Relaxed surfaces of ZrN (Fm-3m)

Miller indices refer to the conventional cell with roughly a = 4.6 Å. A slab's termination, or an adsorbate's site, needn't be the most stable one. Unless it was free, the lattice is the bulk crystal's, which may come from another functional.

A (100) slab with OH added as an adsorbate (HN16OZr16), relaxed in r2SCAN with the first 16 atoms held:
34
Lattice="6.4856 0 0 0 6.4856 0 0 0 21.879" pbc="T T F"
N 1.621 1.621 6.217
N 4.864 1.621 6.217
N 1.621 4.864 6.217
N 4.864 4.864 6.217
Zr 0 0 6.36
Zr 3.243 0 6.36
Zr 0 3.243 6.36
Zr 3.243 3.243 6.36
N 0 0 8.505
N 3.243 0 8.505
N 0 3.243 8.505
N 3.243 3.243 8.505
Zr 1.621 1.621 8.572
Zr 4.864 1.621 8.572
Zr 1.621 4.864 8.572
Zr 4.864 4.864 8.572
Zr 0.026 0.025 10.779
Zr 3.219 0.024 10.778
Zr 0.026 3.218 10.779
Zr 3.219 3.219 10.778
N 4.865 1.621 10.875
N 1.622 4.864 10.875
N 4.865 4.864 10.927
N 1.622 1.621 10.957
Zr 4.864 1.621 12.999
Zr 1.621 4.864 13
Zr 4.866 4.864 13.006
N 3.255 3.254 13.097
N 6.476 3.252 13.098
N 3.255 6.475 13.097
N 6.476 6.476 13.098
Zr 1.627 1.621 13.341
O 1.625 1.621 15.319
H 1.293 1.621 16.211

A (100) slab with OH added as an adsorbate (HN16OZr16), relaxed in r2SCAN with the first 16 atoms held:
34
Lattice="6.4856 0 0 0 6.4856 0 0 0 21.879" pbc="T T F"
N 1.621 1.621 6.217
N 4.864 1.621 6.217
N 1.621 4.864 6.217
N 4.864 4.864 6.217
Zr 0 0 6.36
Zr 3.243 0 6.36
Zr 0 3.243 6.36
Zr 3.243 3.243 6.36
N 0 0 8.505
N 3.243 0 8.505
N 0 3.243 8.505
N 3.243 3.243 8.505
Zr 1.621 1.621 8.572
Zr 4.864 1.621 8.572
Zr 1.621 4.864 8.572
Zr 4.864 4.864 8.572
Zr 0.021 0 10.767
Zr 3.219 0 10.761
Zr 0.039 3.243 10.801
Zr 3.203 3.243 10.792
N 4.863 1.634 10.883
N 4.863 4.851 10.883
N 1.62 1.614 10.963
N 1.62 4.872 10.963
N 3.338 0 12.975
N 6.372 0 12.991
Zr 4.861 1.622 12.986
Zr 4.861 4.864 12.986
Zr 1.63 1.565 13.177
N 0.015 3.243 13.183
N 3.226 3.243 13.17
Zr 1.63 4.921 13.177
O 1.682 0 14.893
H 0.848 0 15.376
